Relaxed point defects in AlLiP2Se6 (P-31c)

Each is one defect in a periodic cell, named by the atoms that it adds and removes. Nearby atoms may have rearranged, and its site needn't be the most stable one. Unless it was free, the lattice is the bulk crystal's, which may come from another functional.

One interstitial Al atom (Al7Li6P12Se36, charge +1), loosely relaxed in r2SCAN+rVV10:
61
Lattice="9.4228 5.4403 0 0 10.8806 0 0 0 13.4122" pbc="T T T"
Se 4.1 3.678 1.628
Se 3.993 7.094 1.642
Se 7.181 12.484 1.61
Se 1.131 5.243 1.655
Se 7.412 5.312 1.718
Se 7.216 9.113 1.662
Se 4.24 10.765 1.664
Se 0.881 1.592 1.756
Se 0.889 9.063 1.884
P 6.205 14.333 2.197
P 3.11 8.985 2.259
P 9.324 8.967 2.256
Al 3.083 5.34 3.344
Li 6.191 7.271 3.418
Al 6.221 10.79 3.363
Li 9.364 12.517 3.447
Li 3.14 12.596 3.395
Al 9.411 16.274 3.564
P 6.24 14.447 4.403
P 3.097 8.988 4.462
P 9.369 8.989 4.452
Se 5.076 5.349 4.948
Se 2.056 3.669 5.022
Se 2.181 7.073 5.038
Se 5.203 9.135 5.047
Se 8.184 10.748 5.025
Se 5.316 12.546 5.005
Se 8.4 7.116 5.089
Se 1.969 10.765 5.102
Se 8.327 14.55 5.059
Se 4.076 3.881 8.141
Se 1.293 5.626 8.335
Se 7.445 12.61 8.255
Se 4.268 7.256 8.424
Se 1.005 9.278 8.446
Se 4.411 11.033 8.355
Se 1.141 1.738 8.464
Se 7.566 5.63 8.486
Se 7.314 9.252 8.463
P 3.291 1.963 8.951
P 0.074 7.347 8.955
P 6.357 7.382 9.068
Li 6.202 3.737 9.615
Li 0.253 3.764 9.964
Al 3.23 5.502 9.989
Al 6.353 11.036 10.037
Al 0.104 0.075 10.121
Li 3.167 9.186 10.106
P 3.397 12.74 11.095
P 0.082 7.257 11.166
P 6.244 7.419 11.279
Se 5.577 12.921 11.452
Se 2.391 3.783 11.608
Se 8.188 14.486 11.607
Se 2.182 7.216 11.746
Se 8.393 10.894 11.65
Se 5.087 5.634 11.774
Se 5.327 9.348 11.771
Se 8.428 7.136 11.871
Se 1.646 10.878 12.069
Al 9.154 15.958 13.316

One interstitial Al atom (Al7Li6P12Se36, charge +3), relaxed in r2SCAN+rVV10:
61
Lattice="9.4228 5.4403 0 0 10.8806 0 0 0 13.4122" pbc="T T T"
Al 0.002 10.879 -0.001
Se 4.175 3.782 1.625
Se 1.187 5.363 1.613
Se 4.056 7.168 1.601
Se 7.272 9.211 1.607
Se 4.334 10.845 1.594
Se 7.25 12.598 1.587
Se 0.977 1.684 1.683
Se 7.48 5.44 1.691
Se 0.963 9.221 1.698
P 3.197 9.078 2.182
P 9.376 9.088 2.179
P 6.281 14.446 2.185
Al 3.139 5.43 3.335
Al 6.283 10.885 3.336
Li 6.237 7.346 3.4
Li 9.368 12.599 3.384
Li 3.256 12.683 3.388
Al 9.421 5.443 3.52
P 0.007 3.617 4.389
P 6.306 3.647 4.393
P 3.134 9.075 4.392
Se 2.114 3.729 4.97
Se 5.12 5.406 4.96
Se 2.19 7.173 4.96
Se 8.45 7.193 5.018
Se 5.235 9.214 4.996
Se 8.244 10.815 4.975
Se 2.007 10.855 5.011
Se 5.375 12.621 4.982
Se 8.404 14.59 5.024
Se 1.021 1.729 8.386
Se 4.048 3.698 8.428
Se 1.18 5.505 8.436
Se 7.416 5.466 8.4
Se 4.189 7.105 8.413
Se 0.975 9.125 8.39
Se 7.235 9.146 8.448
Se 4.305 10.911 8.449
Se 7.311 12.589 8.44
P 6.289 7.246 9.018
P 3.119 12.67 9.016
P 9.417 12.703 9.021
Al 0.004 10.875 9.889
Li 6.168 3.636 10.021
Li 0.056 3.719 10.026
Li 3.186 8.972 10.009
Al 3.142 5.435 10.073
Al 6.285 10.888 10.075
P 3.144 1.872 11.224
P 0.049 7.231 11.232
P 6.226 7.24 11.228
Se 8.461 7.096 11.71
Se 1.945 10.878 11.718
Se 8.447 14.634 11.727
Se 2.175 3.721 11.821
Se 5.09 5.472 11.817
Se 2.154 7.108 11.803
Se 5.369 9.151 11.808
Se 8.237 10.957 11.796
Se 5.25 12.536 11.784

One interstitial Al atom (Al7Li6P12Se36, charge -1), relaxed in r2SCAN+rVV10:
61
Lattice="9.4228 5.4403 0 0 10.8806 0 0 0 13.4122" pbc="T T T"
Al 0.146 0.412 0.024
Se 4.095 7.119 1.545
Se 7.787 5.713 1.615
Se 0.988 9.307 1.597
Se 4.334 10.8 1.627
P 6.117 3.535 1.699
Se 1.051 5.457 1.713
Se 7.278 9.114 1.68
Se 7.182 12.421 1.668
Se 1.232 1.852 1.821
Se 3.835 3.446 1.779
P 3.185 9.021 2.118
P 9.373 9.101 2.275
Al 3.14 5.341 3.222
Li 6.321 7.278 3.322
Al 6.257 10.88 3.349
Al 0.003 0.082 3.384
Li 9.241 12.626 3.388
Li 3.247 12.662 3.612
P 6.262 3.637 3.944
P 3.119 9.018 4.33
P 9.412 9.072 4.492
Se 5.137 5.377 4.738
Se 8.314 14.652 4.784
Se 2.186 7.12 4.888
Se 5.436 12.681 4.926
Se 5.21 9.167 4.969
Se 1.967 10.779 4.991
Se 2.069 3.795 5.1
Se 8.489 7.171 5.082
Se 8.178 10.792 5.077
Se 1.081 1.643 8.335
Se 4.044 3.685 8.375
Se 1.155 5.541 8.444
Se 4.358 10.905 8.43
Se 0.953 9.158 8.51
Se 7.301 12.578 8.499
Se 4.287 7.094 8.584
Se 7.422 5.509 8.66
Se 7.22 9.062 8.659
P 3.157 12.649 8.98
P 9.389 12.724 9.103
P 6.296 7.217 9.522
Li 0.078 3.693 9.966
Al 0.042 0.053 10.082
Li 6.142 3.709 10.133
Al 3.115 5.414 10.059
Li 3.237 8.926 10.101
Al 6.279 10.832 10.176
P 3.154 1.862 11.194
P 0 7.276 11.313
Se 2.086 3.675 11.722
Se 8.874 7.285 11.654
Se 5.272 12.636 11.745
Se 4.781 5.366 11.788
Se 2.112 7.07 11.84
P 6.197 7.202 11.796
Se 5.226 9.261 11.803
Se 2.155 10.812 11.805
Se 8.237 10.953 11.838
Se 8.447 14.693 11.819

One interstitial Al atom (Al7Li6P12Se36, charge -3), relaxed in r2SCAN+rVV10:
61
Lattice="9.4228 5.4403 0 0 10.8806 0 0 0 13.4122" pbc="T T T"
Al 1.635 10.075 0.396
Se 1.19 1.282 1.258
Se 4.208 7.246 1.63
Se 4.05 3.861 1.701
Se 7.242 5.549 1.683
Se 4.685 11.054 1.74
Se 1.026 5.698 1.819
P 3.321 9.263 1.824
Se 7.347 9.431 1.806
Se 7.193 12.744 1.813
Se 0.469 8.759 1.9
P 0.087 3.733 2.232
P 6.173 3.74 2.306
Al 9.417 5.45 3.026
Li 3.082 1.818 3.114
Al 3.047 5.619 3.282
Li 6.264 7.457 3.325
Al 6.336 11.013 3.505
Li 9.248 12.658 3.726
P 3.075 9.237 4.069
P 9.402 9.213 4.368
P 6.188 3.771 4.506
Se 8.534 7.229 4.833
Se 1.879 10.946 4.757
Se 2.217 7.37 4.9
Se 5.106 9.33 4.94
Se 2.078 3.9 4.995
Se 5.008 5.54 5.022
Se 5.267 12.749 5.103
Se 8.279 14.831 5.06
Se 8.18 10.872 5.233
Se 1.252 5.444 8.306
Se 0.907 9.088 8.29
Se 7.523 5.463 8.407
Se 4.254 7.046 8.366
Se 7.346 12.479 8.35
Se 4.06 3.569 8.522
Se 7.248 9.141 8.454
Se 4.348 10.926 8.64
Se 1.135 1.577 8.675
P 0.033 7.174 8.885
P 6.35 7.224 9.005
P 3.189 12.63 9.489
Li 3.242 8.87 9.912
Al 3.199 5.377 10.032
Li 6.269 14.447 9.98
Li 0.141 3.571 10.116
Al 0.004 10.717 10.148
Al 6.319 10.902 10.181
P 0.05 7.187 11.09
P 6.364 7.22 11.203
Se 2.001 10.297 11.496
Se 2.278 3.912 11.741
Se 5.161 5.474 11.735
Se 2.165 7.076 11.662
Se 8.384 10.828 11.696
P 3.256 12.744 11.743
Se 5.547 12.697 11.727
Se 8.346 14.433 11.661
Se 8.473 7.049 11.792
Se 5.406 9.096 11.794

One interstitial Al atom (Al7Li6P12Se36, charge +2, atomic moments summing to 0.6 μB), loosely relaxed in r2SCAN+rVV10:
61
Lattice="9.4228 5.4403 0 0 10.8806 0 0 0 13.4122" pbc="T T T"
Se 4.141 3.719 1.621
Se 1.152 5.289 1.621
Se 4.018 7.109 1.603
Se 7.24 9.144 1.609
Se 4.287 10.784 1.594
Se 7.215 12.519 1.605
Se 0.927 1.608 1.689
Se 7.458 5.356 1.675
Se 0.915 9.139 1.744
P 3.148 9.015 2.188
P 9.344 9.007 2.187
P 6.249 14.378 2.184
Al 3.098 5.368 3.329
Al 6.243 10.817 3.332
Li 6.207 7.277 3.391
Li 9.338 12.536 3.396
Li 3.199 12.623 3.378
Al 9.39 16.267 3.514
P 3.105 9.016 4.397
P 9.391 8.997 4.394
P 6.266 14.464 4.392
Se 2.076 3.672 4.973
Se 5.082 5.348 4.951
Se 2.164 7.113 4.973
Se 8.417 7.13 5.027
Se 5.207 9.151 5
Se 1.972 10.791 5.021
Se 8.206 10.754 4.978
Se 5.333 12.557 4.978
Se 8.359 14.539 5.034
Se 4.052 3.763 8.38
Se 1.239 5.579 8.374
Se 7.492 5.566 8.433
Se 4.24 7.21 8.418
Se 0.972 9.206 8.376
Se 7.36 12.608 8.367
Se 1.084 1.759 8.486
Se 7.285 9.229 8.474
Se 4.335 10.986 8.527
P 0.029 7.315 8.969
P 6.34 7.336 9.04
P 3.181 1.877 9.141
Li 6.194 3.711 9.881
Li 0.159 3.773 9.997
Al 3.188 5.522 10.03
Li 3.168 9.071 10.04
Al 0.056 10.901 9.993
Al 6.329 10.981 10.104
P 0.068 7.271 11.18
P 3.276 1.991 11.339
P 6.263 7.345 11.251
Se 2.274 3.902 11.748
Se 8.348 10.939 11.731
Se 5.463 12.759 11.694
Se 8.293 14.576 11.677
Se 5.113 5.573 11.789
Se 8.476 7.129 11.779
Se 2.165 7.224 11.769
Se 5.366 9.245 11.818
Se 1.819 10.762 11.792
Al 9.38 16.164 13.32

One interstitial Al atom (Al7Li6P12Se36, charge -2, atomic moments summing to 0.6 μB), relaxed in r2SCAN+rVV10:
61
Lattice="9.4228 5.4403 0 0 10.8806 0 0 0 13.4122" pbc="T T T"
Al 1.638 10.12 0.461
Se 1.196 1.328 1.409
Se 4.204 7.226 1.611
Se 4.068 3.834 1.701
Se 7.243 5.547 1.701
Se 7.317 9.411 1.737
Se 4.698 11.022 1.711
Se 1.063 5.677 1.753
P 3.329 9.242 1.835
Se 7.186 12.729 1.795
Se 0.425 8.773 1.877
P 0.051 3.76 2.139
P 6.186 3.729 2.308
Al 9.384 5.419 3.11
Li 3.137 12.685 3.193
Al 3.074 5.592 3.273
Li 6.246 7.433 3.327
Al 6.334 11.002 3.499
Li 9.272 12.652 3.722
P 3.079 9.212 4.078
P 0.001 3.722 4.305
P 6.195 3.747 4.508
Se 8.523 7.217 4.828
Se 1.892 10.906 4.798
Se 2.218 7.335 4.883
Se 5.119 9.304 4.927
Se 2.087 3.863 4.951
Se 5.009 5.513 5.027
Se 5.283 12.718 5.108
Se 8.287 14.799 5.082
Se 8.209 10.83 5.167
Se 1.251 5.459 8.327
Se 0.926 9.111 8.344
Se 7.52 5.473 8.407
Se 4.251 7.068 8.377
Se 7.245 9.155 8.447
Se 7.353 12.49 8.353
Se 4.06 3.606 8.491
Se 4.35 10.934 8.61
Se 1.118 1.591 8.651
P 0.034 7.19 8.913
P 6.352 7.236 9.007
P 3.185 12.652 9.398
Li 3.259 8.899 9.936
Al 3.203 5.407 10.036
Li 6.264 14.458 9.979
Li 0.119 3.598 10.112
Al 6.319 10.901 10.168
Al 9.409 16.178 10.151
P 0.036 7.205 11.115
P 6.363 7.232 11.205
P 3.237 1.885 11.637
Se 2.013 10.356 11.564
Se 5.163 5.484 11.738
Se 2.15 7.1 11.7
Se 8.356 10.853 11.717
Se 8.336 14.455 11.676
Se 2.282 3.918 11.757
Se 8.478 7.068 11.786
Se 5.403 9.107 11.792
Se 5.495 12.683 11.75

One interstitial P atom (Al6Li6P13Se36, charge +1), loosely relaxed in r2SCAN+rVV10:
61
Lattice="9.4228 5.4403 0 0 10.8806 0 0 0 13.4122" pbc="T T T"
Se 0.972 2.111 0.863
Se 4.077 7.105 1.64
Se 7.28 9.193 1.648
Se 4.503 10.741 1.642
Se 4.166 3.66 1.713
Se 1.151 5.517 1.72
Se 1.158 9.48 1.706
Se 7.283 12.611 1.703
Se 7.456 5.361 1.856
P 9.416 9.121 2.095
P 3.309 9.027 2.298
P 6.272 14.44 2.332
P 1.376 11.558 2.651
Al 3.138 5.353 3.346
Li 6.199 7.238 3.385
Al 6.364 10.811 3.386
Li 3.454 12.539 3.445
Li 9.408 12.678 3.434
Al 8.96 5.461 3.882
P 0.062 3.542 4.347
P 3.193 8.995 4.526
P 6.224 14.406 4.534
Se 2.157 3.576 4.944
Se 8.367 10.788 4.943
Se 2.229 7.071 4.993
Se 5.066 5.304 5.079
Se 5.315 9.102 5.071
Se 5.383 12.459 5.101
Se 8.326 14.467 5.207
Se 8.336 7.321 5.25
Se 2.015 10.602 5.365
Se 4.094 3.71 8.325
Se 7.466 5.511 8.34
Se 4.167 7.155 8.293
Se 1.045 1.69 8.359
Se 1.177 5.498 8.351
Se 0.942 9.154 8.393
Se 7.217 9.191 8.376
Se 4.338 10.922 8.394
Se 7.317 12.568 8.38
P 6.269 7.275 8.899
P 3.158 12.694 8.929
P 9.422 12.69 8.962
Al 0.003 0.006 10.024
Li 0 3.647 10.027
Li 6.289 3.638 10.032
Al 3.168 5.472 9.961
Li 3.153 9.064 10.034
Al 6.288 10.893 10.061
P 3.167 1.862 11.122
P 6.256 7.274 11.088
P 0.012 7.275 11.153
Se 2.237 3.78 11.64
Se 5.094 5.507 11.668
Se 2.142 7.115 11.687
Se 8.369 7.107 11.653
Se 5.333 9.158 11.708
Se 1.97 10.987 11.722
Se 8.249 10.957 11.736
Se 5.278 12.573 11.718
Se 8.504 14.616 11.738

One interstitial P atom (Al6Li6P13Se36, charge +3), relaxed in r2SCAN+rVV10:
61
Lattice="9.4228 5.4403 0 0 10.8806 0 0 0 13.4122" pbc="T T T"
Se 1.183 5.375 1.638
Se 4.065 7.16 1.613
Se 7.278 9.199 1.621
Se 4.33 10.841 1.615
Se 7.246 12.594 1.605
Se 1.012 1.712 1.703
Se 4.164 3.763 1.656
Se 7.442 5.439 1.719
Se 0.979 9.173 1.72
P 3.201 9.065 2.204
P 9.381 9.093 2.204
P 6.27 14.437 2.214
Al 6.281 10.877 3.35
Al 3.138 5.427 3.353
Li 6.229 7.352 3.427
Li 9.363 12.579 3.427
Li 3.273 12.678 3.435
Al 0.003 10.875 3.504
P 0.004 3.612 4.414
P 3.135 9.069 4.415
P 6.309 14.518 4.422
Se 2.109 3.732 5
Se 5.118 5.399 4.983
Se 2.199 7.166 4.989
Se 8.454 7.177 5.02
Se 5.234 9.216 5.018
Se 1.999 10.85 5.016
Se 8.229 10.802 5.005
Se 5.389 12.608 5.019
Se 8.412 14.593 5.034
Se 1.014 1.727 8.374
Se 4.034 3.711 8.39
Se 1.194 5.519 8.406
Se 7.426 5.471 8.396
Se 4.188 7.105 8.389
Se 0.972 9.141 8.39
Se 7.225 9.153 8.421
Se 4.306 10.918 8.424
Se 7.315 12.587 8.412
P 3.116 1.799 8.985
P 6.287 7.251 8.994
P 9.42 12.708 8.998
Al 0.001 0.004 9.904
Li 6.149 3.642 9.973
Li 0.061 3.739 9.983
Li 3.194 8.967 9.982
Al 3.145 5.443 10.059
Al 6.285 10.892 10.056
P 3.154 1.88 11.193
P 0.046 7.225 11.209
P 6.223 7.253 11.204
Se 8.445 7.142 11.689
Se 1.984 10.877 11.688
Se 8.412 14.606 11.71
Se 2.18 3.725 11.803
Se 5.095 5.477 11.795
Se 2.148 7.119 11.791
Se 5.36 9.158 11.797
Se 8.241 10.944 11.772
Se 5.26 12.556 11.753
P 0.001 10.876 13.41

One interstitial P atom (Al6Li6P13Se36, charge -1), loosely relaxed in r2SCAN+rVV10:
61
Lattice="9.4228 5.4403 0 0 10.8806 0 0 0 13.4122" pbc="T T T"
P 1.222 2.937 1.016
Se 0.995 0.8 1.521
Se 3.514 3.573 1.69
Se 4.286 10.675 1.716
Se 7.024 12.566 1.71
Se 7.543 5.258 1.761
Se 4.171 7.045 1.757
Se 7.225 9.184 1.761
Se 1.015 8.847 1.883
Se 0.796 5.931 2.035
P 6.065 3.636 2.204
P 3.16 8.891 2.344
P 9.343 9.358 2.29
Al 2.949 5.396 3.305
Li 6.323 7.161 3.362
Al 6.197 10.865 3.394
Li 3.023 12.497 3.362
Al 9.366 16.143 3.497
Li 9.292 12.688 3.918
P 6.153 3.594 4.383
P 3.159 8.985 4.539
P 9.363 9.046 4.465
Se 4.961 5.34 4.976
Se 8.45 7.117 5.008
Se 5.253 12.568 5.043
Se 2.02 3.726 5.075
Se 5.254 9.16 5.114
Se 1.938 10.738 5.091
Se 2.254 7.107 5.193
Se 8.107 10.737 5.154
Se 8.216 14.637 5.181
Se 1.106 1.716 8.314
Se 4.17 3.737 8.261
Se 1.225 5.523 8.34
Se 4.264 7.187 8.317
Se 4.406 10.936 8.343
Se 7.533 5.524 8.384
Se 0.994 9.188 8.358
Se 7.297 9.188 8.391
Se 7.372 12.603 8.369
P 0.059 7.283 8.944
P 3.228 12.719 8.861
P 6.357 7.287 8.957
Al 3.251 5.495 9.922
Li 0.063 3.662 10.022
Li 6.358 3.672 10.032
Li 3.215 9.102 10.017
Al 0.081 10.924 10.026
Al 6.359 10.922 10.044
P 3.24 1.878 11.044
P 0.086 7.302 11.138
P 6.353 7.298 11.147
Se 2.315 3.799 11.542
Se 2.057 11.006 11.649
Se 5.16 5.532 11.685
Se 2.217 7.125 11.669
Se 8.478 7.144 11.705
Se 5.413 9.191 11.724
Se 8.318 10.985 11.723
Se 5.336 12.602 11.686
Se 8.59 14.64 11.736

One interstitial P atom (Al6Li6P13Se36, charge -3), loosely relaxed in r2SCAN+rVV10:
61
Lattice="9.4228 5.4403 0 0 10.8806 0 0 0 13.4122" pbc="T T T"
Se 0.703 8.223 0.612
Se 4.132 3.912 1.702
Se 1.058 5.642 1.693
Se 7.512 5.424 1.843
Se 4.123 7.386 1.794
Se 7.34 9.248 1.849
Se 7.16 12.654 1.767
Se 0.978 1.511 1.852
Se 4.508 10.989 1.892
P 1.211 9.733 2.042
P 0.098 3.619 2.245
P 6.252 3.692 2.321
P 3.243 9.293 2.462
Li 0.005 7.482 3.227
Al 3.076 5.626 3.287
Li 6.337 7.335 3.449
Li 3.151 1.9 3.45
Al 6.37 10.921 3.532
Al 9.411 5.508 3.688
P 0.046 3.706 4.424
P 6.244 3.706 4.52
P 3.243 9.195 4.633
Se 2.149 3.884 5.016
Se 2.209 7.287 5.045
Se 5.088 5.483 5.057
Se 8.343 10.922 5.09
Se 5.334 12.695 5.144
Se 8.354 14.624 5.144
Se 8.51 7.296 5.2
Se 5.346 9.249 5.246
Se 2.056 10.921 5.306
Se 7.508 5.506 8.224
Se 4.222 7.091 8.181
Se 7.214 9.158 8.285
Se 1.047 1.704 8.388
Se 4.086 3.696 8.391
Se 1.134 5.479 8.437
Se 0.91 9.076 8.415
Se 4.328 10.929 8.398
Se 7.375 12.499 8.459
P 6.298 7.236 8.806
P 3.145 12.683 8.994
P 0.011 7.21 9.286
Li 3.134 9.03 9.865
Li 6.34 14.439 9.918
Al 3.142 5.472 9.981
Li 9.375 9.138 10.025
Al 9.418 16.28 10.003
Al 6.321 10.818 10.064
P 6.292 7.235 11.009
P 3.14 1.812 11.196
Se 2.47 7.204 11.444
Se 8.328 14.745 11.488
Se 5.239 5.403 11.557
Se 8.416 7.199 11.573
P 0.066 7.264 11.556
Se 5.226 9.059 11.588
Se 2.211 3.728 11.719
Se 8.105 10.726 11.652
Se 1.956 10.912 11.715
Se 5.273 12.51 11.728

One interstitial P atom (Al6Li6P13Se36, charge +2, atomic moments summing to 0.6 μB), loosely relaxed in r2SCAN+rVV10:
61
Lattice="9.4228 5.4403 0 0 10.8806 0 0 0 13.4122" pbc="T T T"
Se 4.015 7.091 1.63
Se 4.243 10.778 1.632
Se 4.074 3.694 1.701
Se 1.091 5.316 1.683
Se 0.895 9.088 1.722
Se 7.212 9.125 1.67
Se 7.146 12.536 1.675
Se 0.918 1.661 1.775
Se 7.333 5.341 1.761
P 3.123 8.989 2.194
P 9.318 9.013 2.26
P 6.182 14.404 2.284
Al 3.051 5.358 3.364
Li 6.174 7.223 3.431
Al 6.203 10.818 3.367
Li 3.127 12.635 3.437
Al 9.29 5.4 3.476
Li 9.262 12.523 3.459
P 3.038 9.01 4.405
P 9.342 9.014 4.463
P 6.198 14.445 4.48
Se 5.014 5.338 5.024
Se 2.11 7.107 4.989
Se 5.138 9.151 5.009
Se 1.884 10.779 5.007
Se 2.022 3.703 5.056
Se 8.39 7.125 5.071
Se 8.136 10.76 5.05
Se 5.281 12.533 5.064
Se 8.313 14.559 5.065
Se 4.12 3.81 8.283
Se 1.143 1.78 8.375
Se 1.288 5.605 8.372
Se 7.523 5.553 8.391
Se 4.263 7.207 8.361
Se 1.031 9.232 8.423
Se 7.304 9.229 8.397
Se 4.386 10.974 8.425
Se 7.411 12.632 8.365
P 3.258 1.899 8.972
P 0.075 7.332 8.99
P 6.364 7.336 8.973
Li 6.222 3.736 9.842
Al 0.085 0.125 9.924
Li 0.179 3.77 9.951
Al 3.252 5.524 10.012
Li 3.24 9.054 10.024
Al 6.369 10.966 10.045
P 3.343 2.008 11.156
P 0.123 7.242 11.198
P 6.323 7.342 11.178
Se 2.325 3.849 11.717
Se 5.182 5.568 11.748
Se 8.513 7.18 11.69
Se 8.357 10.929 11.716
Se 5.467 12.726 11.67
Se 2.212 7.204 11.789
Se 5.423 9.239 11.766
Se 1.942 10.892 11.778
Se 8.344 14.525 11.764
P 0.142 10.573 13.195

One interstitial P atom (Al6Li6P13Se36, charge -2, atomic moments summing to 0.6 μB), loosely relaxed in r2SCAN+rVV10:
61
Lattice="9.4228 5.4403 0 0 10.8806 0 0 0 13.4122" pbc="T T T"
Se 0.754 8.124 0.698
Se 4.134 3.906 1.723
Se 1.064 5.568 1.727
Se 0.959 1.53 1.806
Se 7.503 5.415 1.825
Se 4.137 7.361 1.78
Se 7.329 9.233 1.841
Se 7.16 12.644 1.771
Se 4.51 10.967 1.891
P 1.214 9.759 1.958
P 0.072 3.59 2.283
P 6.255 3.679 2.328
P 3.247 9.267 2.433
Al 3.086 5.615 3.31
Li 9.415 12.872 3.264
Li 3.137 1.886 3.425
Li 6.327 7.332 3.447
Al 6.373 10.919 3.531
Al 9.397 5.484 3.643
P 0.027 3.697 4.46
P 6.245 3.694 4.526
P 3.226 9.181 4.607
Se 2.136 3.871 5.028
Se 2.185 7.284 5.045
Se 5.082 5.472 5.058
Se 8.328 10.921 5.118
Se 5.325 12.686 5.142
Se 8.357 14.623 5.139
Se 8.508 7.265 5.192
Se 5.325 9.253 5.227
Se 2.041 10.916 5.254
Se 4.215 7.121 8.243
Se 7.495 5.525 8.268
Se 7.229 9.176 8.34
Se 1.055 1.712 8.382
Se 4.096 3.698 8.375
Se 1.14 5.482 8.373
Se 0.938 9.122 8.373
Se 4.341 10.926 8.401
Se 7.348 12.532 8.419
P 6.298 7.259 8.865
P 3.157 12.68 8.981
P 0.015 7.239 9.112
Li 3.141 9.042 9.948
Li 6.323 14.48 9.935
Al 3.144 5.446 9.951
Li 9.407 9.133 10.039
Al 0.004 10.871 9.996
Al 6.319 10.857 10.078
P 6.299 7.259 11.065
P 3.147 12.692 11.178
P 0.052 7.298 11.337
Se 2.379 7.119 11.496
Se 8.359 14.729 11.518
Se 5.202 5.449 11.612
Se 8.423 7.188 11.622
Se 2.224 3.722 11.712
Se 5.285 9.107 11.663
Se 1.961 10.918 11.709
Se 8.195 10.85 11.68
Se 5.273 12.538 11.732

One interstitial P atom (Al6Li6P13Se36, charge -4, atomic moments summing to 0.6 μB), loosely relaxed in r2SCAN+rVV10:
61
Lattice="9.4228 5.4403 0 0 10.8806 0 0 0 13.4122" pbc="T T T"
Se 0.692 8.195 0.684
Se 3.92 3.84 1.776
Se 0.992 5.676 1.763
Se 4.134 7.367 1.775
Se 7.211 12.531 1.809
Se 1.061 1.646 1.895
Se 7.627 5.562 1.879
Se 7.37 9.186 1.913
Se 4.543 10.963 1.886
P 6.272 3.691 2.023
P 1.248 9.807 1.974
P 0.115 3.646 2.369
P 3.256 9.283 2.422
Al 3.099 5.594 3.273
Li 9.378 12.934 3.288
Li 3.192 1.955 3.459
Li 6.367 7.301 3.454
Al 6.392 10.929 3.542
Al 9.409 5.541 3.638
P 6.247 3.717 4.264
P 0.05 3.714 4.548
P 3.24 9.19 4.599
Se 5.113 5.471 4.965
Se 2.206 7.287 5.014
Se 8.318 14.655 5.049
Se 2.137 3.918 5.135
Se 5.356 12.742 5.068
Se 5.335 9.246 5.235
Se 8.32 10.923 5.175
Se 8.531 7.279 5.26
Se 2.056 10.916 5.275
Se 7.503 5.486 8.232
Se 4.222 7.061 8.17
Se 7.204 9.139 8.28
Se 1.052 1.697 8.391
Se 4.089 3.695 8.407
Se 1.127 5.482 8.448
Se 0.895 9.068 8.416
Se 4.327 10.929 8.388
Se 7.366 12.499 8.477
P 6.293 7.217 8.808
P 3.147 12.681 9.002
P 0.002 7.206 9.309
Li 3.127 9.024 9.85
Li 6.345 14.432 9.946
Al 3.13 5.471 9.998
Li 9.365 9.131 10.014
Al 9.412 16.276 10.005
Al 6.311 10.804 10.062
P 6.283 7.226 11.011
P 3.137 1.815 11.203
Se 2.473 7.225 11.45
Se 8.341 14.748 11.509
Se 5.234 5.394 11.571
Se 8.41 7.198 11.566
P 0.066 7.26 11.575
Se 5.205 9.045 11.578
Se 8.081 10.693 11.638
Se 2.187 3.727 11.71
Se 1.95 10.915 11.718
Se 5.269 12.498 11.74

One interstitial Se atom (Al6Li6P12Se37, charge +2), relaxed in r2SCAN+rVV10:
61
Lattice="9.4228 5.4403 0 0 10.8806 0 0 0 13.4122" pbc="T T T"
Se 2.614 2.816 0.47
Se 0.635 1.8 1.543
Se 4.366 4.176 1.566
Se 4.016 7.279 1.739
Se 7.183 9.329 1.694
Se 7.214 12.644 1.68
Se 1.079 5.563 1.75
Se 0.962 9.336 1.821
Se 4.252 10.924 1.79
Se 7.557 5.513 1.853
P 9.285 9.249 2.257
P 6.434 14.556 2.311
P 3.087 9.155 2.365
Al 3.032 5.593 3.428
Li 6.218 7.303 3.448
Al 6.235 10.928 3.438
Li 9.349 12.724 3.471
Li 3.102 12.577 3.628
Al 9.374 16.194 3.661
P 9.386 9.111 4.445
P 6.238 3.664 4.503
P 3.13 9.109 4.555
Se 2.103 3.77 4.943
Se 5.05 5.424 5.045
Se 2.15 7.228 5.133
Se 8.457 7.223 5.071
Se 5.245 9.214 5.097
Se 8.222 10.853 5.088
Se 5.302 12.643 5.067
Se 1.94 10.859 5.183
Se 8.322 14.574 5.209
Se 4.255 7.101 8.245
Se 1.081 1.591 8.327
Se 4.139 3.626 8.349
Se 7.524 5.399 8.307
Se 0.997 9.036 8.34
Se 7.283 9.08 8.288
Se 4.414 10.829 8.273
Se 7.378 12.464 8.344
Se 1.242 5.355 8.384
P 3.206 12.569 8.843
P 0.058 7.141 8.937
P 6.361 7.171 8.869
Al 3.257 5.527 9.886
Li 9.324 8.978 9.937
Li 3.219 8.968 9.978
Al 0.049 10.758 9.987
Al 6.365 10.768 9.982
Li 6.362 14.406 9.98
P 3.241 12.448 11.011
P 0.066 7.158 11.13
P 6.342 7.183 11.061
Se 2.21 3.497 11.543
Se 5.156 5.404 11.587
Se 8.456 7.017 11.632
Se 2.202 6.974 11.687
Se 5.401 9.059 11.666
Se 2.023 10.755 11.651
Se 8.3 10.838 11.707
Se 5.324 12.415 11.657
Se 8.547 14.492 11.706
